Relaxed structures: Cmcm ZrGe2(010) on F-43m CdSe(100)

5 cells of ZrGe2(010) on 4 of CdSe(100), with [201] along [01-1]; the film is strained by +2.7% and +1.4% in the plane and −1.4% along its normal. The learned potential PET-MAD placed the film on the substrate, for up to three pairs of terminations. DFT then relaxed up to 6 Å on each side of the interface, with the rest of the substrate held and the rest of the film rigid, and the same atoms of each slab alone.

The interface (32 Cd, 40 Ge, 32 Se and 20 Zr atoms), relaxed in r2SCAN+rVV10:
124
Lattice="0 8.6421 0 -8.6421 0 0 0 0 51.84" pbc="T T F"
Se -6.499 4.314 6.652
Se -2.178 8.635 6.652
Cd -2.158 1.644 8.525
Cd -6.486 2.676 8.536
Cd -6.479 5.965 8.525
Cd -2.165 6.997 8.536
Se -4.322 2.162 9.982
Se -0.007 2.163 9.989
Se -4.329 6.485 9.989
Se -0.001 6.483 9.982
Cd -8.619 0.001 11.529
Cd -4.342 0.005 11.532
Cd -4.298 4.322 11.529
Cd -0.021 4.327 11.532
Se -6.482 0 13.05
Se -2.16 0 13.05
Se -6.482 4.321 13.05
Se -2.16 4.321 13.05
Cd -6.482 2.16 14.578
Cd -2.16 2.16 14.578
Cd -6.482 6.482 14.578
Cd -2.16 6.482 14.578
Se -4.321 2.16 16.106
Se 0 2.16 16.106
Se -4.321 6.482 16.106
Se 0 6.482 16.106
Cd -4.321 0 17.633
Cd 0 0 17.633
Cd -4.321 4.321 17.633
Cd 0 4.321 17.633
Se -6.482 0 19.161
Se -2.16 0 19.161
Se -6.482 4.321 19.161
Se -2.16 4.321 19.161
Cd -6.482 2.16 20.689
Cd -2.16 2.16 20.689
Cd -6.482 6.482 20.689
Cd -2.16 6.482 20.689
Se -4.321 2.16 22.217
Se 0 2.16 22.217
Se -4.321 6.482 22.217
Se 0 6.482 22.217
Cd -4.321 0 23.744
Cd 0 0 23.744
Cd -4.321 4.321 23.744
Cd 0 4.321 23.744
Se -6.482 0 25.272
Se -2.16 0 25.272
Se -6.482 4.321 25.272
Se -2.16 4.321 25.272
Cd -6.431 2.129 26.801
Cd -2.203 2.199 26.801
Cd -2.118 6.444 26.799
Cd -6.534 6.513 26.802
Se -8.623 2.426 28.242
Se -4.34 6.209 28.239
Se -4.311 2.063 28.387
Se -0.013 6.579 28.386
Cd -0.422 0.291 29.645
Cd -3.905 8.348 29.637
Cd -4.993 4.178 30.02
Cd -7.971 4.464 30.015
Se -2.161 4.306 30.594
Se -6.485 8.626 30.639
Ge -2.167 8.623 31.769
Zr -1.358 2.602 32.538
Zr -2.977 5.998 32.535
Zr -4.792 0.768 32.583
Zr -8.181 7.835 32.579
Zr -6.487 4.302 32.747
Ge -3.94 3.349 33.089
Ge -0.392 5.252 33.085
Ge -7.402 1.763 33.157
Ge -5.572 6.84 33.156
Ge -0.538 0.819 34.739
Ge -3.794 7.783 34.74
Ge -2.166 4.301 34.822
Ge -5.611 2.575 34.955
Ge -7.364 6.027 34.954
Zr -3.044 1.717 35.625
Zr -8.239 3.427 35.602
Zr -4.736 5.175 35.601
Zr -1.288 6.885 35.625
Zr -6.487 8.622 35.585
Ge -4.759 0.846 37.748
Ge -7.352 1.707 37.748
Ge -1.302 2.575 37.748
Ge -3.895 3.435 37.748
Ge -6.488 4.303 37.748
Ge -0.438 5.164 37.748
Ge -3.031 6.031 37.748
Ge -5.623 6.892 37.748
Ge -8.216 7.76 37.748
Ge -2.167 8.62 37.748
Zr -0.439 0.847 39.923
Zr -5.624 2.575 39.923
Zr -2.167 4.303 39.923
Zr -7.352 6.032 39.923
Zr -3.895 7.76 39.923
Ge -3.031 1.711 40.614
Ge -8.216 3.439 40.614
Ge -4.759 5.168 40.614
Ge -1.302 6.896 40.614
Ge -6.487 8.624 40.614
Ge -4.763 0.838 42.483
Ge -1.306 2.566 42.483
Ge -6.491 4.294 42.483
Ge -3.034 6.023 42.483
Ge -8.219 7.751 42.483
Zr -7.356 1.702 42.888
Zr -3.9 3.43 42.888
Zr -0.443 5.159 42.888
Zr -5.628 6.887 42.888
Zr -2.171 8.616 42.888
Ge -0.441 0.843 45.163
Ge -3.029 1.714 45.166
Ge -5.626 2.571 45.163
Ge -8.215 3.442 45.166
Ge -2.169 4.3 45.163
Ge -4.758 5.171 45.166
Ge -7.355 6.028 45.163
Ge -1.301 6.899 45.166
Ge -3.898 7.757 45.163
Ge -6.486 8.628 45.166

The strained slab of Cmcm ZrGe2(010) alone (40 Ge and 20 Zr atoms), relaxed in r2SCAN+rVV10:
60
Lattice="0 8.6421 0 -8.6421 0 0 0 0 25.6" pbc="T T F"
Ge -7.347 1.707 6.532
Ge -0.435 5.168 6.54
Ge -5.616 6.888 6.541
Zr -6.494 4.3 6.643
Zr -8.201 7.757 6.643
Zr -4.767 0.835 6.651
Zr -1.285 2.579 6.651
Ge -3.892 3.434 6.655
Zr -3.026 6.028 6.653
Ge -2.16 8.623 6.655
Ge -0.429 0.846 8.714
Ge -5.634 2.562 8.713
Ge -2.159 4.301 8.72
Ge -7.353 6.025 8.698
Ge -3.905 7.749 8.719
Zr -3.032 1.704 9.483
Zr -8.215 3.434 9.483
Zr -4.76 5.156 9.483
Zr -1.304 6.894 9.483
Zr -6.49 8.617 9.483
Ge -4.761 0.841 11.625
Ge -7.354 1.702 11.625
Ge -1.304 2.57 11.625
Ge -3.897 3.43 11.625
Ge -6.49 4.298 11.625
Ge -0.44 5.159 11.625
Ge -3.033 6.027 11.625
Ge -5.625 6.887 11.625
Ge -8.218 7.755 11.625
Ge -2.168 8.616 11.625
Zr -0.44 0.842 13.8
Zr -5.626 2.57 13.8
Zr -2.169 4.299 13.8
Zr -7.354 6.027 13.8
Zr -3.897 7.756 13.8
Ge -3.033 1.706 14.49
Ge -8.218 3.434 14.49
Ge -4.761 5.163 14.49
Ge -1.304 6.891 14.49
Ge -6.489 8.62 14.49
Ge -4.764 0.833 16.36
Ge -1.308 2.561 16.36
Ge -6.493 4.29 16.36
Ge -3.036 6.018 16.36
Ge -8.221 7.746 16.36
Zr -7.358 1.697 16.765
Zr -3.901 3.426 16.765
Zr -0.445 5.154 16.765
Zr -5.63 6.882 16.765
Zr -2.173 8.611 16.765
Ge -0.443 0.838 19.04
Ge -3.031 1.709 19.043
Ge -5.628 2.567 19.04
Ge -8.217 3.438 19.043
Ge -2.171 4.295 19.04
Ge -4.76 5.166 19.043
Ge -7.357 6.024 19.04
Ge -1.303 6.894 19.043
Ge -3.9 7.752 19.04
Ge -6.488 8.623 19.043

The interface (32 Cd, 40 Ge, 32 Se and 20 Zr atoms), relaxed in r2SCAN+rVV10:
124
Lattice="0 8.6421 0 -8.6421 0 0 0 0 51.84" pbc="T T F"
Se -6.499 4.314 6.68
Se -2.178 8.635 6.68
Cd -2.158 1.644 8.554
Cd -6.486 2.676 8.565
Cd -6.479 5.965 8.554
Cd -2.165 6.997 8.565
Se -4.322 2.162 10.011
Se -0.007 2.163 10.017
Se -4.329 6.485 10.017
Se -0.001 6.483 10.011
Cd -8.619 0.001 11.558
Cd -4.342 0.005 11.56
Cd -4.298 4.322 11.558
Cd -0.021 4.327 11.56
Se -6.482 0 13.079
Se -2.16 0 13.079
Se -6.482 4.321 13.079
Se -2.16 4.321 13.079
Cd -6.482 2.16 14.606
Cd -2.16 2.16 14.606
Cd -6.482 6.482 14.606
Cd -2.16 6.482 14.606
Se -4.321 2.16 16.134
Se 0 2.16 16.134
Se -4.321 6.482 16.134
Se 0 6.482 16.134
Cd -4.321 0 17.662
Cd 0 0 17.662
Cd -4.321 4.321 17.662
Cd 0 4.321 17.662
Se -6.482 0 19.189
Se -2.16 0 19.189
Se -6.482 4.321 19.189
Se -2.16 4.321 19.189
Cd -6.482 2.16 20.717
Cd -2.16 2.16 20.717
Cd -6.482 6.482 20.717
Cd -2.16 6.482 20.717
Se -4.321 2.16 22.245
Se 0 2.16 22.245
Se -4.321 6.482 22.245
Se 0 6.482 22.245
Cd -4.321 0 23.773
Cd 0 0 23.773
Cd -4.321 4.321 23.773
Cd 0 4.321 23.773
Se -6.482 0 25.3
Se -2.16 0 25.3
Se -6.482 4.321 25.3
Se -2.16 4.321 25.3
Cd -6.447 2.131 26.822
Cd -2.154 2.2 26.826
Cd -2.135 6.442 26.827
Cd -6.484 6.512 26.825
Se -8.622 2.118 28.348
Se -4.308 6.51 28.35
Se -4.309 2.298 28.36
Se -8.62 6.322 28.361
Cd -3.692 0.095 29.709
Cd -0.579 8.528 29.704
Cd -7.873 4.149 29.947
Cd -5.043 4.469 29.944
Se -2.135 4.314 30.733
Se -6.455 8.635 30.673
Ge -2.13 8.633 31.886
Ge -5.614 6.878 32.344
Ge -7.29 1.746 32.364
Ge -3.877 3.422 32.407
Ge -0.389 5.2 32.412
Zr -6.453 4.315 32.799
Zr -4.691 0.797 32.919
Zr -1.303 2.554 32.934
Zr -2.959 6.071 32.936
Zr -8.209 7.821 32.921
Ge -8.174 3.41 35.046
Ge -4.726 5.214 35.047
Ge -6.45 8.632 35.046
Ge -0.402 0.818 35.075
Ge -2.952 1.713 35.073
Ge -5.561 2.588 35.052
Ge -2.131 4.311 35.059
Ge -7.34 6.033 35.054
Ge -1.306 6.909 35.074
Ge -3.856 7.804 35.077
Zr -7.316 1.72 37.229
Zr -3.859 3.448 37.229
Zr -0.402 5.176 37.229
Zr -5.587 6.905 37.229
Zr -2.13 8.633 37.229
Ge -4.723 0.855 37.92
Ge -1.266 2.584 37.92
Ge -6.451 4.312 37.92
Ge -2.994 6.041 37.92
Ge -8.179 7.769 37.92
Ge -2.992 1.716 39.646
Ge -8.177 3.445 39.646
Ge -4.721 5.173 39.646
Ge -1.264 6.901 39.646
Ge -6.449 8.63 39.646
Zr -0.4 0.852 40.341
Zr -5.585 2.581 40.341
Zr -2.128 4.309 40.341
Zr -7.313 6.037 40.341
Zr -3.856 7.766 40.341
Ge -4.72 0.853 42.54
Ge -7.31 1.721 42.541
Ge -1.263 2.581 42.54
Ge -3.853 3.449 42.541
Ge -6.448 4.31 42.54
Ge -0.396 5.178 42.541
Ge -2.991 6.038 42.54
Ge -5.581 6.906 42.541
Ge -8.177 7.767 42.54
Ge -2.124 8.634 42.541
Zr -3 1.716 44.675
Zr -8.185 3.445 44.675
Zr -4.728 5.173 44.675
Zr -1.271 6.902 44.675
Zr -6.457 8.63 44.675
Ge -0.405 0.853 45.154
Ge -5.59 2.581 45.154
Ge -2.133 4.31 45.154
Ge -7.319 6.038 45.154
Ge -3.862 7.767 45.154

The strained slab of Cmcm ZrGe2(010) alone (40 Ge and 20 Zr atoms), relaxed in r2SCAN+rVV10:
60
Lattice="0 8.6421 0 -8.6421 0 0 0 0 26.88" pbc="T T F"
Ge -7.307 1.716 7.221
Ge -3.85 3.443 7.221
Ge -0.395 5.172 7.239
Ge -5.581 6.901 7.22
Ge -2.123 8.628 7.22
Zr -4.715 0.851 7.757
Zr -1.256 2.578 7.756
Zr -6.443 4.31 7.756
Zr -2.988 6.034 7.755
Zr -8.174 7.765 7.756
Ge -0.393 0.852 9.916
Ge -2.987 1.716 9.909
Ge -5.578 2.579 9.915
Ge -8.171 3.444 9.907
Ge -2.121 4.309 9.913
Ge -4.714 5.172 9.91
Ge -7.306 6.036 9.913
Ge -1.256 6.901 9.907
Ge -3.849 7.766 9.915
Ge -6.441 8.629 9.909
Zr -7.307 1.716 12.076
Zr -3.85 3.444 12.076
Zr -0.393 5.172 12.076
Zr -5.578 6.901 12.076
Zr -2.122 8.629 12.076
Ge -4.714 0.851 12.767
Ge -1.257 2.58 12.767
Ge -6.442 4.308 12.767
Ge -2.985 6.036 12.767
Ge -8.171 7.765 12.767
Ge -2.983 1.712 14.493
Ge -8.169 3.44 14.493
Ge -4.712 5.169 14.493
Ge -1.255 6.897 14.493
Ge -6.44 8.626 14.493
Zr -0.391 0.848 15.188
Zr -5.576 2.577 15.188
Zr -2.119 4.305 15.188
Zr -7.304 6.033 15.188
Zr -3.848 7.762 15.188
Ge -4.711 0.849 17.387
Ge -7.301 1.717 17.388
Ge -1.254 2.577 17.387
Ge -3.844 3.445 17.388
Ge -6.439 4.306 17.387
Ge -0.387 5.173 17.388
Ge -2.982 6.034 17.387
Ge -5.572 6.902 17.388
Ge -8.168 7.763 17.387
Ge -2.116 8.63 17.388
Zr -2.991 1.712 19.522
Zr -8.176 3.441 19.522
Zr -4.72 5.169 19.522
Zr -1.263 6.897 19.522
Zr -6.448 8.626 19.522
Ge -0.396 0.849 20.001
Ge -5.581 2.577 20.001
Ge -2.125 4.306 20.001
Ge -7.31 6.034 20.001
Ge -3.853 7.763 20.001

The interface (32 Cd, 40 Ge, 32 Se and 20 Zr atoms), relaxed in r2SCAN+rVV10:
124
Lattice="0 8.6421 0 -8.6421 0 0 0 0 50.4" pbc="T T F"
Cd -4.329 4.314 6.874
Cd -0.008 8.635 6.874
Se -2.452 -0.001 6.992
Se -6.773 4.32 6.992
Se -1.885 4.318 6.992
Se -6.205 8.639 6.992
Cd -6.486 2.158 8.549
Cd -2.165 6.479 8.549
Cd -2.165 2.159 8.552
Cd -6.486 6.48 8.552
Se -0.004 2.148 10.099
Se -4.327 2.174 10.1
Se -4.325 6.469 10.099
Se -0.006 6.495 10.1
Cd -4.321 0 11.616
Cd 0 0 11.616
Cd -4.321 4.321 11.616
Cd 0 4.321 11.616
Se -6.482 0 13.144
Se -2.16 0 13.144
Se -6.482 4.321 13.144
Se -2.16 4.321 13.144
Cd -6.482 2.16 14.672
Cd -2.16 2.16 14.672
Cd -6.482 6.482 14.672
Cd -2.16 6.482 14.672
Se -4.321 2.16 16.199
Se 0 2.16 16.199
Se -4.321 6.482 16.199
Se 0 6.482 16.199
Cd -4.321 0 17.727
Cd 0 0 17.727
Cd -4.321 4.321 17.727
Cd 0 4.321 17.727
Se -6.482 0 19.255
Se -2.16 0 19.255
Se -6.482 4.321 19.255
Se -2.16 4.321 19.255
Cd -6.482 2.16 20.783
Cd -2.16 2.16 20.783
Cd -6.482 6.482 20.783
Cd -2.16 6.482 20.783
Se -4.321 2.16 22.31
Se 0 2.16 22.31
Se -4.321 6.482 22.31
Se 0 6.482 22.31
Cd -4.321 0 23.838
Cd 0 0 23.838
Cd -4.321 4.321 23.838
Cd 0 4.321 23.838
Se -6.457 0.11 25.276
Se -6.497 4.578 25.332
Se -2.145 0.189 25.415
Se -2.163 4.063 25.436
Cd -2.287 6.45 26.432
Cd -6.466 2.408 26.699
Cd -6.658 6.72 27
Cd -2.036 0.88 28.097
Se -4.32 6.908 28.243
Cd -1.556 3.702 28.342
Se -0.26 6.076 28.252
Se -7.832 0.874 28.402
Se -4.703 3.456 28.631
Cd -5.022 0.803 28.85
Zr -2.428 2.236 30.812
Zr -0.612 5.677 30.877
Zr -4.101 7.367 30.918
Zr -7.529 0.492 30.974
Zr -5.774 3.889 31.025
Ge -1.521 8.281 31.096
Ge -8.43 3.086 31.25
Ge -6.677 6.511 31.315
Ge -3.177 4.827 31.36
Ge -4.949 1.3 31.565
Ge -0.633 1.349 33.126
Ge -2.339 6.558 33.141
Ge -7.547 4.806 33.196
Ge -4.054 3.098 33.255
Ge -5.805 8.236 33.261
Zr -3.191 0.494 33.906
Zr -6.684 2.216 33.917
Zr -1.483 3.933 33.897
Zr -4.938 5.678 33.911
Zr -8.406 7.394 33.893
Ge -7.532 0.49 36.058
Ge -4.936 1.355 36.057
Ge -2.347 2.219 36.058
Ge -8.393 3.083 36.057
Ge -5.803 3.947 36.058
Ge -3.207 4.811 36.057
Ge -0.618 5.676 36.058
Ge -6.664 6.54 36.057
Ge -4.075 7.404 36.058
Ge -1.479 8.268 36.057
Zr -0.619 1.355 38.232
Zr -4.075 3.083 38.232
Zr -7.532 4.812 38.232
Zr -2.347 6.54 38.232
Zr -5.804 8.269 38.232
Ge -3.211 0.49 38.923
Ge -6.668 2.219 38.923
Ge -1.483 3.947 38.923
Ge -4.94 5.676 38.923
Ge -8.396 7.404 38.923
Ge -7.523 0.494 40.793
Ge -2.338 2.222 40.793
Ge -5.795 3.951 40.793
Ge -0.61 5.679 40.793
Ge -4.066 7.407 40.793
Zr -4.931 1.359 41.197
Zr -8.388 3.088 41.197
Zr -3.202 4.816 41.197
Zr -6.659 6.544 41.197
Zr -1.474 8.273 41.197
Ge -3.214 0.489 43.475
Ge -0.615 1.357 43.473
Ge -6.671 2.217 43.475
Ge -4.072 3.086 43.473
Ge -1.486 3.946 43.475
Ge -7.529 4.814 43.473
Ge -4.943 5.674 43.475
Ge -2.343 6.543 43.473
Ge -8.4 7.403 43.475
Ge -5.8 8.271 43.473
